Relaxed structures from a DFT study of interstitial H in amorphous Ga-Zn oxide (Ga:Zn = 2:1)

They can include metastable forms and reference structures, such as a clean host or a free molecule. Learned potentials proposed many of the starting structures, and made any amorphous part.

A periodic cell (Ga48HO96Zn24, charge -1), relaxed in r2SCAN:
169
Lattice="12.8389 0 0 0 12.8389 0 0 0 12.8389" pbc="T T T"
O 1.421 3.946 0.038
Zn 9.343 7.808 0.036
O 11.331 10.699 0.054
Ga 12.437 3.945 0.323
Zn 4.483 8.202 0.268
O 0.68 12.541 0.394
O 11.863 2.146 0.485
O 5.252 12.22 0.528
O 4.771 6.308 0.592
O 5.945 9.482 0.642
O 6.949 4.572 0.784
Ga 10.131 1.415 0.911
Zn 2.818 2.81 0.875
Zn 3.378 11.365 0.906
O 9.357 12.488 0.881
O 7.766 7.577 1.215
Ga 7.296 2.816 1.327
O 3.209 9.23 1.314
O 10.84 8.028 1.378
Ga 0.011 0.961 1.547
Ga 11.985 6.595 1.481
Ga 1.463 8.767 1.72
Ga 11.367 9.798 1.667
O 9.058 2.66 1.778
O 11.718 4.792 1.86
Ga 7.424 5.939 1.978
O 1.431 1.955 2.104
Ga 7.069 9.053 2.111
O 3.925 3.805 2.196
Ga 4.397 5.605 2.213
O 0.795 7.078 2.24
O 0.265 10.098 2.329
O 7.461 10.881 2.322
O 11.267 0.73 2.53
Zn 5.824 11.924 2.49
Ga 9.035 11.789 2.581
Zn 10.159 4.003 2.744
O 9.042 5.619 2.793
O 3.878 11.53 2.809
O 6.432 2.368 2.924
O 10.253 10.485 2.952
O 6.006 5.865 3.136
Zn 3.964 9.518 3.141
O 3.351 6.495 3.388
O 5.718 8.934 3.469
Ga 4.82 2.996 3.611
Ga 1.594 6.075 3.632
O 8.777 0.347 3.814
Ga 1.812 2.572 3.758
O 8.271 8.389 3.945
O 2.226 9.219 3.87
Ga 0.976 10.589 4.031
O 3.493 1.737 4.063
O 1.3 4.344 4.138
O 5.744 0.011 4.175
Ga 10.499 1.197 4.171
Ga 9.217 6.797 4.195
Ga 7.14 1.195 4.292
O 1.682 12.256 4.346
Ga 3.624 12.691 4.291
O 10.215 2.988 4.389
O 10.85 7.575 4.516
Zn 10.443 9.632 4.705
Zn 5.021 6.078 4.843
Ga 6.805 8.816 4.956
O 0.717 2.129 5.115
O 4.891 4.11 5.057
O 12.354 10.252 5.074
O 0.932 6.873 5.155
Zn 2.288 8.211 5.545
Zn 0.415 0.287 5.615
O 11.312 0.404 5.59
Zn 8.82 3.612 5.585
O 8.699 5.639 5.567
O 7.272 2.377 5.668
Ga 12.049 6.864 5.702
Ga 0.376 3.777 5.917
O 6.388 7.302 6.011
O 6.86 10.322 5.997
O 3.692 6.934 6.106
O 3.953 12.133 6.096
O 11.816 5.109 6.231
O 9.984 10.477 6.371
Zn 5.7 3.306 6.576
O 1.554 9.528 6.72
H 11.697 1.997 6.757
Ga 12.596 9.8 6.822
Ga 5.425 11.171 6.797
Ga 7.904 6.558 6.937
Zn 10.453 12.224 6.988
O 1.667 4.338 7.141
O 12.146 2.722 7.231
Ga 3.004 5.631 7.201
O 11.903 8.068 7.151
Zn 5.021 7.902 7.287
O 8.842 8.094 7.298
Zn 8.375 10.065 7.279
O 1.222 0.063 7.367
O 9.425 3.442 7.448
Ga 3.035 0.042 7.537
O 4.55 9.703 7.459
Ga 10.958 4.405 7.792
O 4.292 4.455 7.807
O 3.774 1.619 8.002
Zn 2.739 9.798 8.086
O 5.925 12.323 8.145
Ga 10.429 7.788 8.209
O 12.257 11.047 8.164
O 6.417 3.017 8.394
Zn 2.836 3.188 8.436
O 7.453 5.6 8.398
O 2.197 6.61 8.559
Ga 8.225 2.929 8.732
O 10.163 6.037 8.703
Zn 5.523 1.341 8.805
Zn 5.72 4.888 9.014
O 4.893 6.971 8.96
O 2.774 11.652 9.044
Ga 9.923 0.39 9.089
O 12.236 4.336 9.121
O 7.776 10.458 9.113
Ga 0.852 12.163 9.087
Ga 0.846 5.481 9.19
Zn 12.748 2.392 9.263
O 8.25 1.187 9.445
O 10.396 9.076 9.565
O 10.934 1.847 9.714
Ga 11.4 10.619 9.777
Ga 6.557 11.743 9.799
O 1.91 4.049 9.91
Ga 8.621 5.855 9.939
O 2.61 9.12 9.895
O 0.954 0.92 10.044
Ga 3.303 7.406 9.993
O 12.659 6.809 10.067
O 7.787 7.708 10.086
O 8.815 3.962 10.191
Ga 8.638 9.325 10.262
Ga 6.057 7.337 10.392
O 10.195 11.818 10.499
O 5.713 0.616 10.595
Ga 3.441 10.619 10.582
O 0.185 11.006 10.558
O 6.353 5.525 10.843
O 5.277 10.73 10.784
Ga 10.174 2.921 10.984
Ga 11.397 5.924 11.102
O 4.674 8.089 11.234
O 2.433 6.466 11.349
Zn 7.695 1.068 11.392
O 9.68 6.493 11.433
Ga 2.517 4.633 11.557
Zn 0.815 7.565 11.634
O 7.611 11.828 11.569
Zn 1.792 0.496 11.731
O 11.334 4.146 11.668
O 4.143 3.902 11.985
O 2.558 11.351 12.004
O 9.375 1.728 12.078
O 8.92 9.584 12.059
Ga 9.589 11.358 12.227
Ga 5.028 0.964 12.299
Ga 5.556 4.954 12.398
Ga 0.37 10.876 12.412
Ga 6.224 10.918 12.433
O 3.291 1.288 12.633
O 12.492 6.254 12.604
O 6.521 1.926 12.787
O 0.785 9.077 12.796

A periodic cell (Ga48HO96Zn24, charge -1), relaxed in HSE06:
169
Lattice="12.8389 0 0 0 12.8389 0 0 0 12.8389" pbc="T T T"
O 1.41 3.944 0.034
Zn 9.339 7.807 0.039
O 11.331 10.695 0.065
Ga 12.43 3.946 0.321
Zn 4.497 8.202 0.269
O 0.666 12.544 0.387
O 11.852 2.153 0.486
O 5.248 12.218 0.53
O 4.763 6.306 0.604
O 5.952 9.487 0.648
O 6.933 4.574 0.79
Ga 10.123 1.418 0.907
Zn 2.813 2.81 0.869
Zn 3.383 11.363 0.907
O 9.365 12.484 0.874
O 7.763 7.579 1.224
Ga 7.288 2.819 1.322
O 3.204 9.231 1.312
O 10.849 8.027 1.376
Ga 0.003 0.967 1.535
Ga 11.994 6.599 1.475
Ga 1.461 8.77 1.714
Ga 11.371 9.794 1.672
O 9.049 2.663 1.765
O 11.71 4.802 1.845
Ga 7.412 5.943 1.979
O 1.421 1.952 2.105
Ga 7.07 9.054 2.121
O 3.925 3.801 2.2
Ga 4.392 5.597 2.218
O 0.8 7.08 2.232
O 0.265 10.088 2.341
O 7.468 10.882 2.32
O 11.264 0.738 2.519
Zn 5.828 11.92 2.499
Ga 9.04 11.788 2.573
Zn 10.146 4.013 2.728
O 9.022 5.623 2.8
O 3.882 11.536 2.817
O 6.433 2.371 2.92
O 10.256 10.487 2.95
O 5.996 5.871 3.133
Zn 3.957 9.529 3.136
O 3.341 6.471 3.392
O 5.715 8.951 3.47
Ga 4.819 2.986 3.605
Ga 1.585 6.068 3.625
O 8.78 0.35 3.799
Ga 1.808 2.572 3.753
O 8.248 8.382 3.939
O 2.23 9.222 3.882
Ga 0.98 10.583 4.036
O 3.488 1.735 4.052
O 1.287 4.34 4.126
O 5.748 0.029 4.171
Ga 10.498 1.203 4.157
Ga 9.204 6.803 4.195
Ga 7.149 1.2 4.281
Ga 3.622 12.694 4.294
O 10.211 2.99 4.37
O 1.687 12.245 4.354
O 10.833 7.577 4.525
Zn 10.459 9.647 4.712
Zn 5.011 6.062 4.845
Ga 6.794 8.818 4.955
O 0.737 2.137 5.124
O 4.907 4.093 5.051
O 0.912 6.875 5.131
O 12.369 10.258 5.093
Zn 2.278 8.193 5.542
Zn 0.42 0.297 5.615
O 11.313 0.423 5.577
Zn 8.839 3.616 5.587
O 8.694 5.651 5.57
O 7.292 2.375 5.655
Ga 12.039 6.864 5.695
Ga 0.391 3.782 5.919
O 6.386 7.307 6.011
O 6.845 10.319 5.997
O 3.688 6.92 6.111
O 3.962 12.151 6.103
O 11.827 5.111 6.229
O 9.961 10.494 6.362
Zn 5.726 3.295 6.565
H 11.705 2.009 6.746
O 1.555 9.486 6.744
Ga 12.612 9.789 6.833
Ga 5.421 11.172 6.802
Ga 7.9 6.566 6.935
Zn 10.447 12.236 6.968
O 1.69 4.332 7.128
O 11.889 8.07 7.138
O 12.152 2.727 7.224
Ga 3.016 5.627 7.22
Zn 5.014 7.899 7.283
O 8.832 8.098 7.307
Zn 8.363 10.069 7.276
O 1.229 0.049 7.367
O 4.543 9.702 7.439
Ga 3.035 0.042 7.545
O 9.435 3.457 7.453
Ga 10.971 4.414 7.788
O 4.306 4.452 7.81
O 3.775 1.604 8.037
Zn 2.747 9.796 8.094
Ga 10.424 7.798 8.201
O 12.27 11.032 8.17
O 5.929 12.308 8.156
O 6.435 3.009 8.385
Zn 2.85 3.194 8.432
O 7.458 5.618 8.402
O 2.205 6.601 8.57
Ga 8.24 2.933 8.733
O 10.171 6.047 8.689
Zn 5.537 1.333 8.812
Zn 5.737 4.872 9.015
O 4.892 6.977 8.959
O 2.767 11.644 9.044
Ga 9.927 0.396 9.099
O 12.25 4.342 9.109
O 7.769 10.446 9.123
Ga 0.85 12.158 9.085
Ga 0.855 5.483 9.208
Zn 12.734 2.388 9.262
O 8.259 1.2 9.449
O 10.393 9.083 9.555
O 10.927 1.857 9.725
Ga 11.394 10.624 9.769
Ga 6.55 11.725 9.81
O 1.918 4.053 9.912
Ga 8.646 5.864 9.923
O 2.626 9.117 9.903
O 0.947 0.912 10.036
Ga 3.314 7.405 10.001
O 12.663 6.804 10.074
O 7.789 7.697 10.105
O 8.82 3.974 10.185
Ga 8.638 9.315 10.261
Ga 6.06 7.315 10.386
O 10.197 11.816 10.506
O 5.72 0.607 10.603
Ga 3.43 10.624 10.586
O 0.173 11.008 10.559
O 6.323 5.51 10.846
O 5.262 10.733 10.795
Ga 10.168 2.932 10.989
Ga 11.404 5.929 11.11
O 4.689 8.073 11.236
O 2.435 6.464 11.346
Zn 7.696 1.058 11.396
O 9.692 6.497 11.425
Ga 2.508 4.634 11.561
Zn 0.821 7.567 11.636
O 7.604 11.814 11.572
Zn 1.791 0.491 11.727
O 11.337 4.152 11.662
O 4.126 3.909 12.008
O 8.934 9.581 12.05
O 2.553 11.354 12.005
O 9.37 1.741 12.079
Ga 9.597 11.348 12.228
Ga 5.03 0.959 12.3
Ga 5.539 4.959 12.406
Ga 0.358 10.88 12.409
Ga 6.216 10.921 12.438
O 3.295 1.292 12.62
O 12.497 6.259 12.603
O 6.518 1.916 12.794
O 0.783 9.086 12.798

A periodic cell (Ga48O96Zn24), relaxed in r2SCAN:
168
Lattice="12.8389 0 0 0 12.8389 0 0 0 12.8389" pbc="T T T"
O 3.313 1.265 0.027
O 1.38 3.879 0.01
Zn 4.453 8.222 0.263
O 11.87 2.078 0.432
Ga 12.426 3.89 0.375
O 0.676 12.533 0.43
O 5.275 12.208 0.535
O 4.745 6.336 0.614
O 5.949 9.48 0.593
Ga 10.156 1.335 0.845
O 6.881 4.577 0.776
O 9.342 12.449 0.846
Zn 3.368 11.403 0.922
Zn 2.801 2.88 0.953
O 7.796 7.579 1.184
Ga 7.292 2.854 1.346
O 10.879 8.009 1.292
O 3.209 9.273 1.321
Ga 12.056 6.593 1.364
O 9.104 2.688 1.526
Ga 0.014 0.956 1.585
Ga 11.399 9.775 1.608
Ga 1.464 8.808 1.715
O 11.779 4.819 1.875
Ga 7.368 5.958 1.938
Ga 7.053 9.05 2.045
O 1.34 2.034 2.199
O 3.938 3.863 2.231
O 0.829 7.098 2.181
Ga 4.371 5.673 2.253
O 7.456 10.869 2.309
O 0.249 10.107 2.353
O 11.23 0.705 2.483
Zn 5.82 11.915 2.515
Zn 10.16 4.012 2.621
Ga 9.035 11.763 2.572
O 8.967 5.547 2.742
O 3.862 11.56 2.822
O 10.243 10.434 2.871
O 6.484 2.404 2.951
O 5.993 5.919 3.148
Zn 3.952 9.545 3.159
O 3.321 6.544 3.43
O 5.719 8.927 3.415
Ga 4.852 3.026 3.615
Ga 1.56 6.09 3.625
O 8.777 0.354 3.763
Ga 1.836 2.637 3.842
O 2.209 9.308 3.904
O 3.523 1.758 4.006
O 8.285 8.328 3.962
Ga 10.467 1.242 4.103
Ga 0.921 10.652 4.061
O 5.745 0.022 4.182
O 1.279 4.379 4.185
Ga 9.155 6.664 4.174
Ga 7.146 1.184 4.311
O 10.152 3.013 4.271
Ga 3.589 12.726 4.287
O 10.804 7.441 4.438
O 1.636 12.32 4.399
Zn 10.165 9.348 4.518
Zn 5.044 6.08 4.886
Ga 6.781 8.791 4.917
O 4.942 4.113 5.082
O 0.877 6.965 5.093
O 12.266 10.338 5.124
O 1.06 2.209 5.416
O 11.373 0.495 5.482
Zn 2.305 8.215 5.513
Zn 8.881 3.584 5.615
O 8.633 5.58 5.57
Zn 0.44 0.449 5.74
O 7.323 2.34 5.698
Ga 12.011 6.788 5.653
O 9.555 10.447 5.949
O 6.395 7.305 6.024
O 6.71 10.27 5.989
Ga 0.402 3.791 6.121
O 3.731 7.006 6.116
Zn 10.852 11.702 6.111
O 3.914 12.165 6.103
O 11.783 5.077 6.244
Zn 5.775 3.296 6.573
O 1.581 9.513 6.748
Ga 12.641 9.685 6.807
Ga 5.357 11.185 6.826
Ga 7.913 6.54 6.954
O 11.857 8.018 7.08
Zn 8.261 10.026 7.237
O 1.608 4.643 7.292
Ga 3.098 5.771 7.301
Zn 5.07 7.992 7.303
O 8.821 8.1 7.312
Ga 2.992 0.051 7.533
O 12.345 2.917 7.528
O 9.465 3.384 7.473
O 1.156 12.799 7.49
O 4.519 9.754 7.606
O 4.291 4.465 7.824
Ga 11.043 4.293 7.865
O 11.869 10.982 7.898
O 3.675 1.646 8.024
Ga 10.427 7.752 8.193
Zn 2.69 9.782 8.176
O 5.921 12.354 8.151
O 6.42 2.953 8.406
Zn 2.799 3.27 8.413
O 7.422 5.565 8.396
O 10.077 6.004 8.552
O 2.256 6.758 8.614
Ga 8.238 2.863 8.7
Zn 5.411 1.34 8.826
O 4.897 7 8.947
Zn 5.72 4.843 9.04
Ga 0.84 5.605 9.103
O 7.811 10.459 9.088
O 2.833 11.712 9.102
Ga 0.996 12.325 9.278
O 8.315 1.108 9.426
Zn 0.087 2.575 9.353
O 12.065 4.604 9.473
O 10.386 9.046 9.551
Ga 11.399 10.578 9.613
O 11.076 2.019 9.837
Ga 6.589 11.736 9.767
O 1.803 4.081 9.891
Ga 8.66 5.849 9.866
O 12.696 7.012 9.965
Ga 3.331 7.461 10.042
O 2.588 9.174 10.001
Ga 9.955 0.648 10.103
O 7.771 7.665 10.072
O 1.035 1.051 10.216
O 8.755 3.933 10.195
Ga 8.626 9.267 10.223
Ga 6.048 7.295 10.392
O 0.155 11.068 10.425
O 10.242 11.75 10.502
O 5.675 0.667 10.633
Ga 3.481 10.663 10.61
O 5.308 10.763 10.775
O 6.255 5.486 10.857
Ga 11.502 5.895 10.963
Ga 10.165 3.107 11.056
O 4.706 8.124 11.236
O 9.766 6.523 11.287
Zn 7.559 1.094 11.399
O 2.454 6.487 11.376
Ga 2.438 4.656 11.549
O 7.635 11.842 11.532
Zn 0.834 7.656 11.558
O 9.485 1.51 11.842
Zn 1.829 0.594 11.889
O 4.045 3.886 12.024
O 11.127 4.27 11.961
O 8.896 9.537 12.027
O 2.541 11.402 12.004
Ga 0.401 10.911 12.344
Ga 9.588 11.249 12.257
Ga 5.01 0.973 12.366
Ga 5.457 4.95 12.416
Ga 6.245 10.93 12.418
O 12.577 6.274 12.487
O 6.524 1.93 12.822
Zn 9.38 7.731 12.806
O 0.794 9.136 12.777
O 11.353 10.699 12.836
